Relaxed structures: Sr3Bi2Se6

In Sr3Bi2Se6, one Bi atom in 6 was replaced by Ge, As or Sn. All runs used one cell of 33 atoms, in which the atoms and the lattice relaxed.

Sr3Bi2Se6 (R-3m), relaxed in HSE06+D3(BJ):
{"group": "R-3m", "cell": {"a": 4.237, "c": 60.148}, "sites": [["Bi", "6c", 0, 0, 0.0448], ["Se", "6c", 0, 0, 0.1364], ["Se", "6c", 0, 0, 0.3128], ["Se", "6c", 0, 0, 0.4094], ["Sr", "3b", 0, 0, 0.5], ["Sr", "6c", 0, 0, 0.2272]]}

Ge substituting for Bi in Sr3Bi2Se6 (R-3m), 1 in 6, spin-polarized, relaxed in r2SCAN+D3(BJ):
33
Lattice="-0.0001 7.4121 -0.0002 -6.419 3.7061 0.0002 2.1388 1.2349 20.4652" pbc="T T T"
Sr -2.132 3.71 0.012
Sr -4.28 7.405 0.012
Sr -0.007 7.415 0.012
Se -4.279 9.883 1.836
Se 0 2.47 1.857
Se -2.14 6.177 1.857
Sr -4.279 4.909 3.699
Sr 0.028 4.958 3.699
Sr -2.168 8.664 3.699
Se -2.066 3.749 5.525
Se -4.279 7.327 5.524
Se -0.074 7.455 5.524
Bi 0.001 2.471 7.297
Bi -2.139 6.177 7.297
Ge -4.278 9.883 7.78
Se -4.279 4.748 8.793
Se 0.169 5.039 8.792
Se -2.307 8.745 8.793
Se -2.118 3.719 11.574
Se -4.281 7.385 11.574
Se -0.025 7.425 11.574
Bi -0.001 2.47 13.048
Bi -2.141 6.176 13.048
Bi -4.281 9.882 13.03
Se -4.281 4.924 14.955
Se 0.014 4.949 14.955
Se -2.156 8.655 14.955
Sr -2.138 3.707 16.79
Sr -4.28 7.408 16.791
Sr -0.004 7.413 16.791
Se -0.003 2.471 18.629
Se -2.141 6.174 18.629
Se -4.279 9.883 18.628

Ge substituting for Bi in Sr3Bi2Se6 (R-3m), 1 in 6, spin-polarized, relaxed in rVV10:
33
Lattice="0.0001 7.5149 -0.0001 -6.5081 3.7574 0.0001 2.1688 1.2522 20.4619" pbc="T T T"
Sr -2.165 3.76 0.021
Sr -4.34 7.511 0.02
Sr -0.003 7.516 0.02
Se 0 2.505 1.863
Se -2.169 6.263 1.863
Se -4.338 10.02 1.855
Sr -4.339 4.994 3.727
Sr 0.014 5.018 3.727
Sr -2.183 8.775 3.727
Se -2.138 3.776 5.552
Se -4.339 7.479 5.553
Se -0.031 7.533 5.553
Bi 0 2.505 7.396
Bi -2.17 6.262 7.396
Ge -4.34 10.019 7.704
Se -4.339 4.849 8.894
Se 0.141 5.091 8.893
Se -2.309 8.848 8.894
Se -2.141 3.774 11.46
Se -4.339 7.48 11.46
Se -0.03 7.531 11.46
Bi -0.001 2.504 12.982
Bi -2.17 6.262 12.982
Bi -4.34 10.019 12.959
Se -4.339 4.989 14.929
Se 0.017 5.02 14.928
Se -2.188 8.777 14.929
Sr -2.166 3.759 16.776
Sr -4.339 7.51 16.776
Sr -0.004 7.517 16.776
Se -0.002 2.505 18.618
Se -2.17 6.261 18.618
Se -4.338 10.02 18.616

As substituting for Bi in Sr3Bi2Se6 (R-3m), 1 in 6, relaxed in r2SCAN+D3(BJ):
33
Lattice="0 7.4056 -0.0001 -6.4135 3.7028 0.0001 2.1376 1.2342 20.4672" pbc="T T T"
Sr -2.129 3.708 0.017
Sr -4.276 7.397 0.017
Sr -0.008 7.41 0.017
Se -4.275 9.874 1.843
Se 0 2.468 1.869
Se -2.138 6.172 1.869
Sr -4.276 4.898 3.707
Sr 0.034 4.957 3.707
Sr -2.172 8.659 3.707
Se -2.044 3.757 5.535
Se -4.276 7.298 5.535
Se -0.093 7.46 5.535
Bi 0 2.469 7.319
Bi -2.138 6.171 7.319
As -4.275 9.874 7.591
Se -4.276 4.663 8.789
Se 0.237 5.074 8.788
Se -2.375 8.777 8.788
Se -2.115 3.716 11.576
Se -4.276 7.379 11.576
Se -0.023 7.419 11.576
Bi -4.276 9.874 13.028
Bi 0 2.468 13.055
Bi -2.138 6.171 13.055
Se -4.276 4.922 14.962
Se 0.013 4.945 14.962
Se -2.152 8.647 14.962
Sr -2.135 3.704 16.795
Sr -4.276 7.402 16.796
Sr -0.003 7.407 16.796
Se -0.002 2.47 18.639
Se -2.138 6.169 18.639
Se -4.274 9.875 18.638

As substituting for Bi in Sr3Bi2Se6 (R-3m), 1 in 6, relaxed in rVV10:
33
Lattice="0.0001 7.5124 -0.0001 -6.5059 3.7561 0.0001 2.1684 1.2519 20.4715" pbc="T T T"
Sr -2.162 3.76 0.018
Sr -4.338 7.507 0.018
Sr -0.005 7.514 0.018
Se 0 2.504 1.875
Se -2.169 6.261 1.875
Se -4.337 10.017 1.859
Sr -4.337 4.984 3.726
Sr 0.021 5.021 3.726
Sr -2.19 8.777 3.726
Se -2.112 3.789 5.56
Se -4.337 7.447 5.56
Se -0.056 7.545 5.56
Bi 0 2.504 7.392
Bi -2.169 6.26 7.392
As -4.337 10.016 7.631
Se -4.337 4.763 8.891
Se 0.212 5.131 8.891
Se -2.381 8.887 8.891
Se -2.143 3.771 11.471
Se -4.337 7.482 11.471
Se -0.026 7.527 11.471
Bi 0 2.504 12.996
Bi -2.169 6.26 12.996
Bi -4.338 10.016 12.974
Se -4.338 4.99 14.944
Se 0.015 5.017 14.944
Se -2.184 8.773 14.944
Sr -2.166 3.758 16.783
Sr -4.338 7.508 16.783
Sr -0.004 7.514 16.783
Se -0.002 2.505 18.635
Se -2.169 6.258 18.635
Se -4.336 10.017 18.634

As substituting for Bi in Sr3Bi2Se6 (R-3m), 1 in 6, relaxed in HSE06+D3(BJ):
33
Lattice="0 7.3058 0 -6.327 3.6529 0 2.109 1.2176 20.0241" pbc="T T T"
Sr -2.1 3.658 0.02
Sr -4.219 7.298 0.02
Sr -0.008 7.309 0.02
Se -4.218 9.741 1.827
Se 0 2.435 1.854
Se -2.109 6.088 1.854
Sr -4.218 4.837 3.674
Sr 0.029 4.887 3.674
Sr -2.138 8.54 3.674
Se -2.037 3.695 5.489
Se -4.218 7.223 5.489
Se -0.072 7.347 5.489
Bi 0 2.435 7.246
Bi -2.109 6.088 7.246
As -4.218 9.741 7.472
Se -4.218 4.603 8.689
Se 0.232 5.004 8.689
Se -2.34 8.657 8.689
Se -2.076 3.672 11.217
Se -4.218 7.267 11.217
Se -0.033 7.325 11.217
Bi 0 2.435 12.697
Bi -2.109 6.088 12.697
Bi -4.218 9.741 12.664
Se -4.219 4.847 14.572
Se 0.021 4.882 14.572
Se -2.129 8.535 14.572
Sr -2.104 3.656 16.391
Sr -4.218 7.3 16.392
Sr -0.005 7.308 16.392
Se -0.002 2.437 18.217
Se -2.109 6.086 18.217
Se -4.216 9.742 18.214

Sn substituting for Bi in Sr3Bi2Se6 (R-3m), 1 in 6, spin-polarized, relaxed in r2SCAN+D3(BJ):
33
Lattice="0 7.4263 -0.0001 -6.4314 3.7131 0.0001 2.1434 1.2375 20.4408" pbc="T T T"
Sr -2.143 3.713 0.009
Sr -4.288 7.427 0.009
Sr 0 7.426 0.009
Se 0 2.475 1.846
Se -2.144 6.189 1.846
Se -4.287 9.902 1.847
Sr -4.288 4.952 3.691
Sr -0.001 4.95 3.69
Sr -2.143 8.664 3.69
Se -2.155 3.707 5.52
Se -4.288 7.44 5.52
Se 0.012 7.42 5.519
Bi 0 2.476 7.381
Bi -2.144 6.189 7.381
Sn -4.287 9.902 7.48
Se -4.287 4.897 8.828
Se 0.047 4.978 8.828
Se -2.19 8.691 8.828
Se -2.133 3.719 11.562
Se -4.288 7.413 11.562
Se -0.012 7.433 11.562
Bi -0.001 2.475 13.027
Bi -2.144 6.188 13.027
Bi -4.288 9.901 13.02
Se -4.288 4.942 14.937
Se 0.007 4.955 14.937
Se -2.152 8.668 14.937
Sr -2.143 3.714 16.768
Sr -4.288 7.424 16.768
Sr -0.002 7.427 16.768
Se -0.001 2.475 18.606
Se -2.144 6.188 18.606
Se -4.288 9.901 18.605

Sn substituting for Bi in Sr3Bi2Se6 (R-3m), 1 in 6, spin-polarized, relaxed in rVV10:
33
Lattice="0.0001 7.5391 0 -6.5292 3.7695 0 2.1762 1.2564 20.454" pbc="T T T"
Sr -2.177 3.769 0.009
Sr -4.353 7.54 0.009
Sr 0.001 7.538 0.009
Se 0 2.513 1.849
Se -2.176 6.283 1.849
Se -4.352 10.052 1.851
Sr -4.353 5.03 3.706
Sr -0.003 5.024 3.705
Sr -2.173 8.794 3.706
Se -2.195 3.759 5.533
Se 0.019 7.528 5.533
Se -4.353 7.561 5.533
Bi 0 2.513 7.449
Bi -2.176 6.283 7.449
Sn -4.353 10.052 7.527
Se -4.353 5.014 8.947
Se 0.011 5.032 8.948
Se -2.187 8.802 8.947
Se -2.163 3.777 11.47
Se -4.353 7.523 11.47
Se -0.014 7.547 11.47
Bi 0 2.513 12.982
Bi -2.177 6.282 12.982
Bi -4.353 10.052 12.967
Se -4.353 5.017 14.929
Se 0.008 5.03 14.929
Se -2.184 8.8 14.929
Sr -2.175 3.77 16.766
Sr -4.353 7.537 16.766
Sr -0.002 7.54 16.766
Se 0 2.513 18.608
Se -2.177 6.283 18.608
Se -4.353 10.052 18.607

Sn substituting for Bi in Sr3Bi2Se6 (R-3m), 1 in 6, spin-polarized, relaxed in HSE06+D3(BJ):
33
Lattice="0 7.3265 0 -6.3449 3.6632 0 2.1149 1.221 20.0207" pbc="T T T"
Sr -2.116 3.663 0.009
Sr -4.231 7.328 0.009
Sr 0.001 7.325 0.009
Se 0 2.442 1.828
Se -2.115 6.106 1.828
Se -4.23 9.769 1.832
Sr -4.23 4.891 3.653
Sr -0.006 4.881 3.653
Sr -2.109 8.544 3.653
Se -2.143 3.647 5.471
Se 0.028 7.31 5.471
Se -4.23 7.359 5.471
Bi 0 2.442 7.303
Bi -2.115 6.105 7.303
Sn -4.23 9.769 7.38
Se -4.23 4.837 8.741
Se 0.041 4.908 8.741
Se -2.156 8.571 8.741
Se -2.102 3.671 11.225
Se -4.23 7.311 11.225
Se -0.013 7.334 11.225
Bi 0 2.442 12.691
Bi -2.115 6.105 12.691
Bi -4.23 9.769 12.68
Se -4.23 4.874 14.57
Se 0.008 4.889 14.57
Se -2.124 8.553 14.57
Sr -2.113 3.664 16.385
Sr -4.23 7.324 16.385
Sr -0.002 7.328 16.385
Se 0 2.442 18.206
Se -2.115 6.106 18.206
Se -4.23 9.768 18.204
